Relaxed crystal structures

CaGa2N2 (R-3m), relaxed in r2SCAN:
{"group": "R-3m", "cell": {"a": 3.208, "c": 22.234}, "sites": [["Ca", "3a", 0, 0, 0], ["Ga", "6c", 0, 0, 0.445], ["N", "6c", 0, 0, 0.2617]]}

MgGa2N2 (R-3m), relaxed in r2SCAN:
{"group": "R-3m", "cell": {"a": 3.081, "c": 21.189}, "sites": [["Mg", "3a", 0, 0, 0], ["Ga", "6c", 0, 0, 0.4421], ["N", "6c", 0, 0, 0.2691]]}

LiGaN (P-3m1), relaxed in r2SCAN:
{"group": "P-3m1", "cell": {"a": 3.156, "c": 7.374}, "sites": [["Li", "2d", "1/3", "2/3", 0.9068], ["Ga", "2c", 0, 0, 0.3335], ["N", "2d", "1/3", "2/3", 0.2077]]}

FeGaN2 (Pna21), relaxed in r2SCAN:
{"group": "Pna2_1", "cell": {"a": 5.494, "b": 6.381, "c": 5.192}, "sites": [["Ga", "4a", 0.0832, 0.125, 0], ["Fe", "4a", 0.0822, 0.6259, 0.0011], ["N", "4a", 0.0844, 0.1244, 0.3768], ["N", "4a", 0.0837, 0.6257, 0.3751]]}

FeGa2N3 (Cmc21), relaxed in r2SCAN:
{"group": "Cmc2_1", "cell": {"a": 3.175, "b": 16.581, "c": 5.184}, "sites": [["Fe", "4a", 0, 0.445, 0], ["Ga", "4a", 0, 0.1113, -0.0005], ["Ga", "4a", 0, 0.778, 0.0023], ["N", "4a", 0, 0.4436, 0.374], ["N", "4a", 0, 0.1112, 0.3772], ["N", "4a", 0, 0.7775, 0.3786]]}

FeGa2N3 (I-4m2), relaxed in r2SCAN:
{"group": "I-4m2", "cell": {"a": 3.169, "c": 13.547}, "sites": [["Fe", "2a", 0, 0, 0], ["Ga", "4e", 0, 0, 0.3336], ["N", "4f", 0, 0.5, 0.0834], ["N", "2d", 0, 0.5, 0.75]]}

FeGa2N3 (Pmn21), relaxed in r2SCAN:
{"group": "Pmn2_1", "cell": {"a": 3.176, "b": 16.496, "c": 5.186}, "sites": [["Fe", "2a", 0, 0.8634, 0], ["Fe", "2a", 0, 0.9738, 0.4894], ["Ga", "2a", 0, 0.1934, 0.0007], ["Ga", "2a", 0, 0.3046, 0.5039], ["Ga", "2a", 0, 0.528, 0.0042], ["Ga", "2a", 0, 0.6393, 0.504], ["N", "2a", 0, 0.8611, 0.374], ["N", "2a", 0, 0.973, 0.8629], ["N", "2a", 0, 0.1933, 0.3781], ["N", "2a", 0, 0.3052, 0.8802], ["N", "2a", 0, 0.5278, 0.3807], ["N", "2a", 0, 0.6393, 0.8805]]}
